Relaxed structures from a DFT study of interstitial H in amorphous In-Zn oxide (In:Zn = 1:3)

They can include metastable forms and reference structures, such as a clean host or a free molecule. Learned potentials proposed many of the starting structures, and made any amorphous part.

A periodic cell (HIn18O81Zn54, charge +1), relaxed in r2SCAN:
154
Lattice="12.2725 0 0 0 12.2725 0 0 0 12.2725" pbc="T T T"
Zn 2.108 0.493 0.14
O 6.983 1.695 0.208
O 11.931 8.835 0.211
Zn 2.558 9.332 0.266
Zn 10.157 7.904 0.378
In 9.025 1.16 0.494
Zn 3.23 3.163 0.453
O 0.136 12.122 0.482
Zn 5.403 5.074 0.61
O 4.535 6.822 0.55
O 9.298 11.143 0.703
In 10.473 4.256 0.821
O 10.868 2.216 0.858
O 0.317 4.378 1.172
O 7.222 5.649 1.16
O 1.934 7.817 1.351
Zn 5.316 11.08 1.397
O 2.133 1.879 1.563
Zn 7.291 7.584 1.596
O 4.037 9.654 1.601
Zn 5.798 2.202 1.652
O 4.585 3.705 1.793
Zn 0.304 2.477 1.984
O 9.189 8.215 2.102
Zn 0.235 8.536 2.08
O 5.156 0.469 2.398
In 3.814 7.464 2.434
O 7.139 10.515 2.371
Zn 9.405 10.243 2.532
Zn 0.267 11.765 2.46
O 8.647 1.106 2.556
Zn 7.826 4.731 2.777
O 9.882 4.749 2.775
Zn 0.844 5.34 2.814
H 7.882 2.278 2.939
O 11.55 10.098 2.904
Zn 3.3 1.039 2.95
O 2.751 5.694 2.991
Zn 7.096 0.083 3.067
O 7.113 2.952 3.128
O 5.893 7.594 3.136
O 11.968 1.166 3.273
O 12.068 6.995 3.28
Zn 3.256 10.211 3.295
O 2.12 11.723 3.307
In 9.937 6.841 3.614
Zn 10.099 0.807 3.795
In 3.784 4.181 3.833
In 6.468 9.399 3.944
O 2.798 8.412 4.028
O 0.444 3.88 4.241
O 8.033 6.072 4.157
Zn 10.751 3.934 4.347
O 4.002 2.159 4.429
O 9.408 11.248 4.357
Zn 1.075 7.78 4.635
O 4.707 10.196 4.717
O 5.532 4.649 4.874
O 6.714 0.395 4.95
Zn 6.281 6.457 4.964
Zn 0.082 1.811 5.101
In 6.171 2.566 5.067
O 10.329 2.21 5.206
In 11.064 10.202 5.202
Zn 1.615 11.445 5.2
O 10.228 8.199 5.273
Zn 4.966 12.035 5.367
O 0.815 9.562 5.57
O 12.078 12.036 5.607
O 10.32 5.264 5.732
Zn 3.686 8.613 5.681
O 7.486 9.515 5.745
O 2.955 4.293 5.915
Zn 8.374 4.983 5.858
Zn 8.093 11.453 5.871
Zn 1.04 4.705 5.954
O 3.196 12.268 6.109
O 0.929 6.678 6.217
Zn 11.339 6.93 6.321
O 5.047 7.362 6.279
O 7.696 3.23 6.38
In 3.214 2.271 6.604
O 1.12 1.929 6.803
Zn 4.108 5.559 6.829
O 7.643 6.507 6.776
O 5.272 1.835 6.947
In 8.856 8.273 6.987
Zn 5.993 9.016 6.968
In 9.4 2.057 7.056
Zn 0.163 0.171 7.45
Zn 1.176 9.333 7.43
O 8.286 0.264 7.506
O 3.223 9.157 7.497
O 10.088 10.02 7.491
O 5.69 10.927 7.558
O 0.153 4.538 7.772
Zn 10.499 4.952 7.765
In 3.562 11.216 7.886
Zn 6.455 3.133 8.012
Zn 6.32 0.507 8.115
O 5.441 4.739 8.113
O 10.341 6.978 8.059
O 10.963 1.12 8.233
O 1.452 11.195 8.199
O 9.384 3.606 8.484
O 2.89 6.075 8.461
Zn 0.913 6.27 8.49
O 7.233 8.516 8.499
In 6.734 6.34 8.645
In 0.64 2.748 8.78
O 2.874 3.037 8.777
O 0.56 8.291 8.867
Zn 11.031 9.09 8.969
In 9.653 11.821 9.098
In 3.527 7.94 9.211
Zn 6.451 10.241 9.317
O 4.291 0.07 9.449
O 6.652 1.869 9.529
In 4.008 4.716 9.785
Zn 3.157 1.575 9.975
O 5.114 6.717 9.959
O 11.437 10.862 9.979
O 8.252 6.346 10.063
Zn 10.34 6.488 10.122
O 4.859 9.389 10.097
O 8.134 10.677 10.113
Zn 1.056 11.428 10.083
Zn 9.903 2.87 10.156
O 1.199 1.118 10.296
Zn 8.21 8.433 10.319
O 0.023 6.136 10.358
O 11.839 3.255 10.547
O 10.095 8.463 10.652
O 9.886 0.938 10.828
Zn 0.499 7.963 10.885
Zn 4.184 10.985 10.929
Zn 7.08 3.108 11.033
O 2.459 8.017 11.003
Zn 5.672 0.964 11.154
O 5.493 4.144 11.181
Zn 11.82 1.444 11.501
Zn 0.621 4.651 11.455
O 2.615 4.665 11.536
Zn 5.454 7.942 11.466
O 2.366 10.987 11.548
O 8.852 3.62 11.664
O 3.846 1.518 11.779
Zn 8.17 5.524 11.765
O 5.869 11.388 11.854
In 11.073 10.681 12.002
O 7.198 8.545 12.1
Zn 7.634 10.527 12.071
O 10.071 6.063 12.184
Zn 2.646 6.483 12.247

A periodic cell (HIn18O81Zn54, charge +1), relaxed in HSE06:
154
Lattice="12.2725 0 0 0 12.2725 0 0 0 12.2725" pbc="T T T"
Zn 2.107 0.501 0.11
O 7.003 1.702 0.208
O 11.915 8.844 0.211
Zn 2.569 9.333 0.264
Zn 3.244 3.159 0.447
Zn 10.151 7.898 0.371
In 9.033 1.16 0.496
O 0.132 12.13 0.478
Zn 5.409 5.081 0.616
O 4.537 6.831 0.564
O 9.302 11.137 0.695
O 10.859 2.23 0.837
In 10.464 4.261 0.835
O 0.3 4.378 1.174
O 7.227 5.652 1.167
O 1.934 7.823 1.35
Zn 5.332 11.076 1.402
O 2.134 1.873 1.544
Zn 7.29 7.584 1.603
O 4.04 9.659 1.604
Zn 5.813 2.201 1.657
O 4.592 3.702 1.789
Zn 0.3 2.461 1.959
O 9.193 8.207 2.107
Zn 0.223 8.528 2.074
O 5.162 0.472 2.396
In 3.799 7.464 2.437
O 7.135 10.508 2.398
O 8.655 1.093 2.547
Zn 9.408 10.24 2.532
Zn 0.274 11.775 2.466
Zn 7.821 4.735 2.789
O 9.881 4.755 2.779
Zn 0.844 5.332 2.82
Zn 3.302 1.042 2.942
H 7.889 2.273 2.939
O 11.554 10.105 2.905
O 2.759 5.686 2.998
Zn 7.102 0.081 3.076
O 7.13 2.939 3.133
O 5.878 7.603 3.144
O 11.963 1.176 3.271
O 12.06 6.995 3.281
Zn 3.259 10.204 3.295
O 2.128 11.72 3.312
In 9.932 6.844 3.616
Zn 10.097 0.808 3.804
In 3.804 4.187 3.831
O 2.792 8.408 4.029
In 6.452 9.394 3.95
O 8.04 6.079 4.163
O 0.439 3.886 4.262
O 3.993 2.173 4.422
Zn 10.75 3.937 4.357
O 9.418 11.243 4.369
Zn 1.065 7.786 4.64
O 4.703 10.187 4.726
O 5.561 4.628 4.832
O 6.712 0.396 4.955
Zn 6.272 6.447 4.963
Zn 0.067 1.818 5.108
In 6.176 2.559 5.063
O 10.318 2.209 5.219
In 11.069 10.202 5.195
Zn 1.615 11.449 5.201
O 10.23 8.199 5.269
Zn 4.976 12.015 5.392
O 0.805 9.565 5.576
O 12.082 12.037 5.603
O 10.311 5.258 5.738
Zn 3.678 8.609 5.685
O 7.483 9.499 5.733
O 2.978 4.298 5.917
Zn 8.366 4.987 5.87
Zn 8.094 11.439 5.877
Zn 1.061 4.72 5.956
O 3.198 12.27 6.117
O 0.921 6.687 6.219
Zn 11.327 6.922 6.323
O 5.035 7.359 6.276
O 7.689 3.222 6.382
In 3.216 2.274 6.582
O 1.129 1.935 6.822
O 7.632 6.513 6.784
O 5.261 1.843 6.931
Zn 4.086 5.575 6.868
In 8.859 8.26 6.98
Zn 6.003 9.004 6.961
In 9.385 2.039 7.058
Zn 0.152 0.178 7.449
Zn 1.177 9.335 7.439
O 8.269 0.259 7.51
O 3.222 9.153 7.512
O 10.073 9.998 7.484
O 5.676 10.921 7.546
O 0.178 4.543 7.777
Zn 10.522 4.926 7.752
In 3.552 11.209 7.877
Zn 6.431 3.137 8
Zn 6.306 0.513 8.106
O 5.442 4.755 8.127
O 10.329 6.954 8.056
O 10.919 1.07 8.22
O 1.45 11.197 8.194
O 9.406 3.584 8.469
O 2.89 6.088 8.489
Zn 0.907 6.283 8.506
O 7.234 8.511 8.492
In 6.734 6.345 8.649
In 0.701 2.778 8.785
O 2.899 3.048 8.781
O 0.532 8.301 8.869
Zn 11.012 9.104 8.977
In 9.638 11.825 9.107
In 3.532 7.947 9.224
Zn 6.442 10.228 9.3
O 4.287 0.053 9.426
O 6.628 1.876 9.525
In 4.019 4.728 9.799
Zn 3.177 1.566 9.957
O 5.115 6.729 9.952
O 11.423 10.871 9.999
O 8.236 6.344 10.063
Zn 10.339 6.496 10.119
O 4.856 9.389 10.103
O 8.125 10.682 10.095
Zn 1.05 11.432 10.075
Zn 9.917 2.876 10.154
O 1.214 1.119 10.289
Zn 8.207 8.419 10.314
O 0.024 6.138 10.372
O 11.864 3.247 10.52
O 10.087 8.457 10.65
O 9.874 0.939 10.833
Zn 0.494 7.967 10.884
Zn 4.188 10.997 10.921
Zn 7.083 3.104 11.028
O 2.455 8.022 10.999
Zn 5.688 0.962 11.167
O 5.508 4.168 11.178
Zn 11.809 1.439 11.475
Zn 0.62 4.646 11.459
O 2.62 4.671 11.535
Zn 5.455 7.944 11.47
O 2.369 10.987 11.54
O 8.858 3.631 11.65
O 3.859 1.521 11.761
Zn 8.179 5.524 11.769
O 5.872 11.388 11.858
Zn 7.641 10.524 12.046
In 11.082 10.691 12.015
O 7.203 8.543 12.098
O 10.076 6.055 12.187
Zn 2.661 6.493 12.241

A periodic cell (In18O81Zn54), relaxed in r2SCAN:
153
Lattice="12.2725 0 0 0 12.2725 0 0 0 12.2725" pbc="T T T"
Zn 2.058 0.529 0.082
O 0.237 9.105 0.113
O 6.975 1.859 0.22
O 9.89 6.447 0.159
Zn 2.325 9.332 0.256
Zn 3.197 3.15 0.428
O 12.258 12.123 0.368
In 9.043 1.615 0.469
Zn 5.389 4.989 0.638
O 4.683 6.813 0.603
O 9.386 10.156 0.645
Zn 9.072 8.157 0.726
In 10.544 4.567 0.804
O 10.921 2.501 0.873
O 0.374 4.563 1.127
O 7.26 5.256 1.241
O 1.924 7.507 1.33
Zn 5.225 11.091 1.42
O 2.035 1.911 1.492
O 3.911 9.622 1.501
Zn 5.736 2.214 1.696
O 4.486 3.703 1.816
Zn 12.24 8.62 1.958
Zn 0.303 2.677 2.128
O 8.986 0.476 2.199
O 7.051 10.699 2.248
Zn 1.077 5.908 2.303
Zn 0.217 11.824 2.335
O 5.024 0.482 2.396
Zn 7.145 6.743 2.4
In 3.807 7.497 2.435
Zn 9.463 10.754 2.504
O 8.589 8.088 2.651
O 9.938 4.701 2.801
Zn 3.187 1.068 2.905
Zn 7.987 4.19 2.872
O 11.464 10.198 2.891
Zn 7.161 0.34 2.985
O 7.105 2.54 3.139
O 11.954 1.179 3.219
O 2.777 5.782 3.197
O 11.985 7.121 3.176
O 2.073 11.705 3.227
Zn 3.296 10.247 3.251
O 5.726 7.521 3.441
In 9.883 6.74 3.749
In 6.767 9.341 3.74
Zn 10.09 0.885 3.772
In 3.722 4.159 3.881
O 2.756 8.493 4.001
O 7.92 5.769 4.1
O 0.519 3.623 4.313
O 3.89 2.133 4.426
Zn 10.885 3.936 4.355
O 4.864 10.088 4.543
O 9.395 11.346 4.463
Zn 1.043 7.827 4.562
O 6.699 0.342 4.904
O 5.5 4.539 4.896
In 6.16 2.493 5.044
Zn 0.111 1.77 5.096
Zn 6.239 6.321 5.142
Zn 1.593 11.412 5.124
Zn 4.938 11.945 5.105
O 10.289 2.233 5.174
In 11.023 10.244 5.225
O 10.265 8.187 5.273
O 0.761 9.571 5.549
O 10.329 5.333 5.637
Zn 3.812 8.593 5.572
O 12.107 12.075 5.613
O 7.519 9.478 5.686
Zn 1.054 4.71 5.875
Zn 8.408 4.897 5.889
Zn 8.019 11.453 5.9
O 2.954 4.281 5.978
O 3.233 12.18 5.99
O 0.96 6.664 6.109
O 7.68 3.182 6.386
Zn 11.405 6.984 6.351
O 5.035 7.333 6.405
In 3.22 2.236 6.571
O 7.676 6.475 6.737
O 5.26 1.828 6.947
O 1.165 1.873 6.881
Zn 4.061 5.564 6.884
In 8.889 8.28 6.94
Zn 6.032 9.028 6.896
In 9.398 2.05 7.034
O 3.289 9.167 7.43
Zn 1.271 9.34 7.375
O 10.119 10.047 7.382
Zn 0.167 0.157 7.477
O 8.258 0.285 7.532
O 5.751 10.899 7.546
O 0.172 4.568 7.75
Zn 10.524 5.034 7.793
In 3.621 11.229 7.808
Zn 6.428 3.135 7.984
O 10.357 7.005 8.03
Zn 6.284 0.514 8.125
O 5.493 4.781 8.107
O 10.95 1.149 8.217
O 1.513 11.196 8.177
O 9.412 3.649 8.425
O 2.9 6.105 8.505
Zn 0.931 6.273 8.473
O 7.317 8.532 8.459
In 6.809 6.373 8.654
In 0.721 2.782 8.774
O 2.939 3.064 8.783
O 0.617 8.269 8.79
Zn 11.135 9.186 8.817
In 9.638 11.929 9.133
In 3.623 7.983 9.176
Zn 6.499 10.248 9.298
O 4.349 0.064 9.398
O 6.661 1.905 9.536
In 4.06 4.725 9.762
O 11.471 10.994 9.841
Zn 3.224 1.569 9.945
O 5.176 6.74 9.949
Zn 9.976 2.961 10.098
O 8.34 6.372 10.082
O 4.95 9.396 10.125
O 8.163 10.745 10.128
Zn 1.103 11.485 10.057
Zn 8.4 8.589 10.208
O 1.26 1.168 10.303
Zn 10.35 6.644 10.289
O 12.245 6.143 10.392
O 11.895 3.269 10.522
O 10.315 8.625 10.53
Zn 0.552 7.954 10.814
O 9.864 1.046 10.869
Zn 4.214 10.982 10.925
Zn 7.125 3.194 10.966
O 2.535 8.035 10.959
Zn 5.718 1.009 11.187
O 5.551 4.218 11.152
Zn 0.698 4.652 11.405
Zn 11.814 1.485 11.549
O 2.671 4.67 11.493
Zn 5.592 7.911 11.488
O 2.4 11.056 11.512
O 8.93 3.732 11.63
O 3.885 1.552 11.761
Zn 8.11 5.63 11.815
In 11.086 10.494 11.816
O 7.376 8.498 11.932
O 5.878 11.441 11.883
Zn 2.834 6.508 12.131
Zn 7.578 10.52 12.134

A periodic cell (In18O81Zn54), relaxed in HSE06:
153
Lattice="12.2725 0 0 0 12.2725 0 0 0 12.2725" pbc="T T T"
Zn 2.064 0.534 0.058
O 9.899 6.428 0.144
O 0.231 9.105 0.119
O 6.989 1.86 0.225
Zn 2.333 9.328 0.252
Zn 3.213 3.146 0.426
O 12.262 12.129 0.365
In 9.047 1.62 0.478
Zn 5.398 5 0.642
O 4.69 6.825 0.605
O 9.388 10.174 0.623
Zn 9.087 8.162 0.695
In 10.54 4.571 0.823
O 10.912 2.514 0.861
O 0.36 4.569 1.127
O 7.261 5.277 1.248
O 1.939 7.509 1.321
Zn 5.263 11.081 1.426
O 2.041 1.907 1.482
O 3.924 9.626 1.511
Zn 5.75 2.215 1.708
O 4.498 3.701 1.81
Zn 12.216 8.634 1.965
Zn 0.304 2.662 2.107
O 8.978 0.483 2.199
Zn 1.085 5.919 2.292
O 7.069 10.685 2.306
Zn 0.214 11.831 2.342
O 5.038 0.479 2.388
Zn 7.171 6.775 2.401
In 3.805 7.495 2.43
Zn 9.423 10.742 2.502
O 8.641 8.07 2.619
O 9.932 4.704 2.808
Zn 3.198 1.06 2.899
Zn 7.964 4.213 2.875
O 11.449 10.21 2.887
Zn 7.16 0.34 3.007
O 11.945 1.188 3.217
O 7.107 2.547 3.156
O 2.799 5.764 3.167
O 11.987 7.124 3.169
O 2.078 11.701 3.235
Zn 3.289 10.235 3.25
O 5.728 7.532 3.43
In 9.889 6.737 3.742
Zn 10.091 0.871 3.779
In 6.715 9.349 3.775
In 3.743 4.163 3.877
O 2.753 8.477 3.995
O 7.925 5.788 4.105
O 0.499 3.619 4.347
O 3.882 2.145 4.418
Zn 10.868 3.927 4.367
O 9.402 11.342 4.473
Zn 1.032 7.832 4.566
O 4.839 10.088 4.57
O 6.697 0.347 4.924
O 5.514 4.53 4.878
In 6.166 2.493 5.048
Zn 0.089 1.775 5.104
Zn 6.229 6.32 5.135
Zn 1.59 11.419 5.128
O 10.268 2.222 5.186
In 11.02 10.241 5.227
Zn 4.951 11.93 5.162
O 10.263 8.175 5.259
O 10.319 5.322 5.645
Zn 3.785 8.586 5.581
O 0.752 9.576 5.551
O 12.108 12.078 5.612
O 7.518 9.467 5.683
Zn 1.067 4.715 5.882
Zn 8.395 4.903 5.893
Zn 8.032 11.448 5.908
O 2.97 4.282 5.973
O 3.229 12.185 6.01
O 0.949 6.669 6.108
O 7.674 3.18 6.392
Zn 11.392 6.976 6.35
O 5.023 7.334 6.393
In 3.216 2.24 6.549
O 7.66 6.479 6.742
O 5.245 1.836 6.934
O 1.177 1.88 6.91
Zn 4.053 5.567 6.909
In 8.893 8.261 6.925
Zn 6.036 9.015 6.893
In 9.383 2.039 7.039
O 3.281 9.163 7.448
Zn 1.265 9.342 7.38
O 10.123 10.009 7.35
Zn 0.157 0.169 7.477
O 8.248 0.283 7.542
O 5.729 10.895 7.53
O 0.194 4.573 7.761
Zn 10.542 5.009 7.778
In 3.603 11.22 7.811
Zn 6.408 3.135 7.978
O 10.345 6.982 8.025
Zn 6.269 0.517 8.116
O 5.496 4.79 8.122
O 10.913 1.114 8.21
O 1.503 11.196 8.178
O 9.431 3.629 8.418
O 7.321 8.525 8.445
O 2.905 6.113 8.524
Zn 0.931 6.285 8.488
In 6.81 6.373 8.656
In 0.774 2.811 8.785
O 2.96 3.078 8.797
O 0.59 8.279 8.789
Zn 11.112 9.198 8.826
In 3.627 7.985 9.184
In 9.624 11.953 9.158
Zn 6.49 10.232 9.27
O 4.343 0.047 9.382
O 6.639 1.906 9.536
In 4.07 4.735 9.774
Zn 3.239 1.56 9.934
O 5.179 6.751 9.937
O 11.449 11 9.861
Zn 9.991 2.971 10.104
O 8.329 6.365 10.074
O 4.947 9.396 10.12
O 8.155 10.749 10.091
Zn 1.095 11.488 10.055
Zn 8.4 8.567 10.186
O 1.273 1.167 10.3
Zn 10.353 6.646 10.28
O 12.252 6.145 10.399
O 11.918 3.262 10.506
O 10.306 8.62 10.534
Zn 0.55 7.96 10.813
O 9.852 1.052 10.883
O 2.533 8.037 10.95
Zn 4.22 10.985 10.921
Zn 7.12 3.183 10.967
O 5.569 4.247 11.147
Zn 5.729 1.002 11.204
Zn 0.701 4.654 11.412
Zn 11.807 1.481 11.535
O 2.679 4.675 11.494
Zn 5.596 7.915 11.482
O 2.405 11.05 11.507
O 8.929 3.73 11.628
O 3.896 1.553 11.749
Zn 8.124 5.619 11.813
In 11.101 10.502 11.831
O 7.385 8.499 11.911
O 5.889 11.431 11.885
Zn 2.853 6.516 12.125
Zn 7.601 10.517 12.066

A periodic cell (HIn18O81Zn54, charge +1), relaxed in r2SCAN:
154
Lattice="12.2725 0 0 0 12.2725 0 0 0 12.2725" pbc="T T T"
Zn 2.112 0.486 0.131
O 6.99 1.697 0.237
O 11.931 8.835 0.208
Zn 2.564 9.327 0.256
Zn 3.248 3.155 0.447
Zn 10.162 7.894 0.375
In 9.023 1.171 0.456
O 0.138 12.12 0.477
Zn 5.408 5.073 0.617
O 4.541 6.822 0.553
O 9.297 11.18 0.715
In 10.473 4.25 0.823
O 10.854 2.204 0.858
O 0.316 4.365 1.173
O 7.233 5.628 1.169
O 1.936 7.814 1.342
Zn 5.304 11.085 1.385
O 2.135 1.872 1.553
Zn 7.294 7.561 1.598
O 4.038 9.654 1.598
Zn 5.849 2.247 1.724
O 4.572 3.716 1.8
Zn 0.307 2.469 1.974
O 9.191 8.209 2.098
Zn 0.236 8.528 2.076
O 5.154 0.473 2.385
In 3.811 7.461 2.433
O 7.151 10.528 2.368
Zn 9.408 10.226 2.53
Zn 0.275 11.761 2.453
O 8.655 1.127 2.589
Zn 7.812 4.664 2.792
O 9.883 4.738 2.774
Zn 0.842 5.331 2.815
Zn 3.304 1.043 2.943
H 8.142 2.011 2.857
O 11.547 10.096 2.895
O 2.744 5.7 3.01
Zn 7.048 0.077 3.083
O 5.896 7.599 3.132
O 7.097 2.927 3.162
O 11.974 1.165 3.269
O 12.065 6.989 3.276
Zn 3.262 10.214 3.295
O 2.122 11.723 3.302
In 9.93 6.824 3.609
In 3.78 4.179 3.841
Zn 10.143 0.766 3.86
In 6.469 9.405 3.938
O 2.801 8.415 4.026
O 8.026 6.048 4.146
O 0.441 3.871 4.246
Zn 10.746 3.93 4.346
O 4.004 2.156 4.425
O 9.407 11.245 4.351
Zn 1.081 7.773 4.628
O 4.711 10.201 4.713
O 6.721 0.38 4.962
O 5.471 4.689 4.976
Zn 6.291 6.471 4.953
Zn 0.105 1.836 5.091
In 6.186 2.579 5.051
O 10.336 2.208 5.213
In 11.063 10.188 5.202
Zn 1.608 11.443 5.192
O 10.223 8.192 5.264
Zn 4.969 12.038 5.383
O 0.813 9.559 5.562
O 12.065 12.035 5.588
O 10.32 5.264 5.728
Zn 3.695 8.605 5.678
O 7.494 9.513 5.738
O 2.934 4.271 5.916
Zn 8.373 4.979 5.857
Zn 8.088 11.447 5.881
Zn 1.038 4.708 5.959
O 3.191 12.262 6.106
O 0.926 6.68 6.215
Zn 11.337 6.929 6.316
O 5.067 7.378 6.279
O 7.7 3.229 6.389
In 3.218 2.26 6.599
O 1.121 1.917 6.801
Zn 4.177 5.503 6.777
O 7.652 6.504 6.777
O 5.28 1.83 6.936
In 8.859 8.269 6.985
Zn 6.002 9.017 6.967
In 9.399 2.054 7.061
Zn 0.16 0.167 7.433
Zn 1.174 9.319 7.423
O 8.283 0.261 7.514
O 3.218 9.149 7.491
O 10.094 10.016 7.484
O 5.691 10.92 7.556
O 0.152 4.535 7.775
Zn 10.502 4.954 7.762
In 3.555 11.204 7.878
Zn 6.463 3.118 8.013
Zn 6.306 0.502 8.128
O 5.458 4.727 8.128
O 10.343 6.98 8.058
O 10.965 1.114 8.226
O 1.442 11.186 8.187
O 2.907 6.064 8.443
O 9.388 3.608 8.483
Zn 0.931 6.263 8.489
O 7.244 8.514 8.501
In 6.743 6.336 8.645
In 0.645 2.741 8.777
O 2.876 3.03 8.772
O 0.56 8.284 8.864
Zn 11.033 9.082 8.968
In 9.656 11.813 9.091
In 3.54 7.925 9.197
Zn 6.458 10.238 9.317
O 4.292 0.064 9.431
O 6.648 1.861 9.544
In 4.008 4.712 9.777
Zn 3.161 1.567 9.963
O 5.126 6.711 9.962
O 11.434 10.854 9.981
Zn 9.913 2.874 10.149
O 8.257 6.337 10.068
Zn 10.346 6.482 10.121
O 4.865 9.383 10.091
O 8.14 10.674 10.121
Zn 1.054 11.421 10.072
O 1.2 1.109 10.286
Zn 8.21 8.426 10.324
O 0.029 6.132 10.359
O 11.846 3.249 10.55
O 10.096 8.457 10.654
O 9.898 0.936 10.809
Zn 0.507 7.961 10.881
Zn 4.188 10.985 10.912
Zn 7.072 3.11 11.04
O 2.468 8.011 10.993
Zn 5.672 0.972 11.186
O 5.479 4.131 11.192
Zn 11.827 1.437 11.495
Zn 0.627 4.646 11.455
O 2.618 4.661 11.533
Zn 5.457 7.942 11.466
O 2.369 10.982 11.536
O 8.853 3.604 11.662
O 3.841 1.508 11.768
Zn 8.173 5.517 11.77
O 5.871 11.387 11.847
In 11.069 10.681 12.004
O 7.203 8.543 12.107
Zn 7.635 10.524 12.078
O 10.076 6.054 12.182
Zn 2.656 6.479 12.237

A periodic cell (HIn18O81Zn54, charge +1), relaxed in HSE06:
154
Lattice="12.2725 0 0 0 12.2725 0 0 0 12.2725" pbc="T T T"
Zn 2.112 0.495 0.101
O 7.01 1.702 0.237
O 11.915 8.844 0.207
Zn 2.575 9.329 0.255
Zn 3.262 3.151 0.442
Zn 10.156 7.887 0.367
In 9.031 1.172 0.454
O 0.133 12.129 0.474
Zn 5.412 5.08 0.621
O 4.542 6.832 0.566
O 9.301 11.178 0.706
O 10.844 2.217 0.839
In 10.465 4.255 0.837
O 0.299 4.365 1.175
O 7.236 5.631 1.173
O 1.935 7.821 1.341
Zn 5.322 11.08 1.391
O 2.135 1.866 1.535
Zn 7.292 7.56 1.605
O 4.04 9.659 1.601
Zn 5.863 2.248 1.732
O 4.579 3.715 1.798
Zn 0.303 2.453 1.95
O 9.195 8.201 2.103
Zn 0.222 8.52 2.069
O 5.162 0.474 2.382
In 3.795 7.462 2.436
O 7.148 10.522 2.397
Zn 9.412 10.222 2.531
Zn 0.281 11.771 2.46
O 8.662 1.119 2.583
H 8.158 1.994 2.85
Zn 7.808 4.665 2.803
O 9.883 4.743 2.777
Zn 0.842 5.324 2.82
Zn 3.306 1.045 2.935
O 11.549 10.104 2.895
O 2.752 5.692 3.014
Zn 7.05 0.078 3.094
O 5.882 7.607 3.139
O 7.11 2.915 3.169
O 11.969 1.174 3.268
O 12.057 6.989 3.276
Zn 3.265 10.207 3.295
O 2.129 11.72 3.307
In 9.925 6.826 3.612
In 3.799 4.186 3.84
Zn 10.144 0.767 3.874
In 6.454 9.401 3.944
O 2.795 8.411 4.027
O 8.031 6.053 4.151
O 0.435 3.877 4.267
O 3.993 2.17 4.417
Zn 10.744 3.932 4.356
O 9.418 11.242 4.363
Zn 1.07 7.779 4.633
O 4.708 10.192 4.722
O 5.492 4.67 4.947
O 6.72 0.379 4.969
In 6.192 2.575 5.046
Zn 6.282 6.463 4.951
Zn 0.092 1.845 5.099
O 10.327 2.207 5.227
In 11.067 10.188 5.199
Zn 1.608 11.447 5.194
O 10.224 8.191 5.259
Zn 4.981 12.016 5.412
O 0.803 9.561 5.569
O 12.069 12.036 5.584
O 10.31 5.258 5.733
Zn 3.686 8.602 5.682
O 7.492 9.496 5.726
O 2.954 4.275 5.919
Zn 8.364 4.982 5.869
Zn 8.088 11.433 5.886
Zn 1.058 4.723 5.962
O 3.193 12.264 6.114
O 0.917 6.689 6.216
Zn 11.325 6.922 6.319
O 5.054 7.374 6.276
O 7.693 3.221 6.391
In 3.22 2.263 6.577
O 1.131 1.923 6.821
Zn 4.158 5.518 6.811
O 7.641 6.511 6.784
O 5.269 1.836 6.92
In 8.862 8.256 6.978
Zn 6.012 9.005 6.959
In 9.384 2.036 7.064
Zn 0.15 0.175 7.431
Zn 1.176 9.322 7.432
O 8.267 0.255 7.518
O 3.217 9.145 7.506
O 10.081 9.994 7.475
O 5.677 10.915 7.544
Zn 10.524 4.929 7.748
O 0.177 4.54 7.781
In 3.544 11.197 7.871
Zn 6.439 3.121 8
Zn 6.293 0.508 8.119
O 5.46 4.743 8.14
O 10.332 6.955 8.054
O 10.921 1.064 8.213
O 1.441 11.189 8.183
O 9.411 3.587 8.468
O 2.909 6.076 8.469
Zn 0.927 6.276 8.504
O 7.245 8.511 8.494
In 6.744 6.342 8.649
In 0.706 2.773 8.782
O 2.901 3.041 8.776
O 0.533 8.293 8.866
Zn 11.013 9.096 8.976
In 9.642 11.817 9.1
In 3.546 7.931 9.209
Zn 6.45 10.225 9.3
O 4.288 0.047 9.41
O 6.624 1.868 9.54
In 4.019 4.724 9.789
Zn 3.181 1.558 9.947
O 5.127 6.723 9.956
O 11.42 10.862 10.002
Zn 9.927 2.881 10.148
O 8.241 6.335 10.068
Zn 10.345 6.49 10.117
O 4.861 9.383 10.097
O 8.132 10.679 10.102
Zn 1.047 11.424 10.065
O 1.215 1.112 10.279
Zn 8.207 8.412 10.318
O 0.03 6.135 10.371
O 11.87 3.241 10.523
O 10.088 8.45 10.65
O 9.886 0.938 10.812
Zn 0.502 7.965 10.88
Zn 4.192 10.996 10.905
Zn 7.075 3.106 11.034
O 2.465 8.017 10.988
Zn 5.687 0.97 11.2
O 5.494 4.155 11.188
Zn 11.817 1.433 11.468
Zn 0.626 4.643 11.459
O 2.622 4.667 11.532
Zn 5.459 7.945 11.469
O 2.372 10.982 11.529
O 8.858 3.614 11.649
O 3.854 1.512 11.752
Zn 8.182 5.516 11.773
O 5.874 11.386 11.851
In 11.078 10.692 12.019
O 7.208 8.542 12.105
Zn 7.644 10.521 12.052
O 10.081 6.045 12.184
Zn 2.671 6.49 12.231
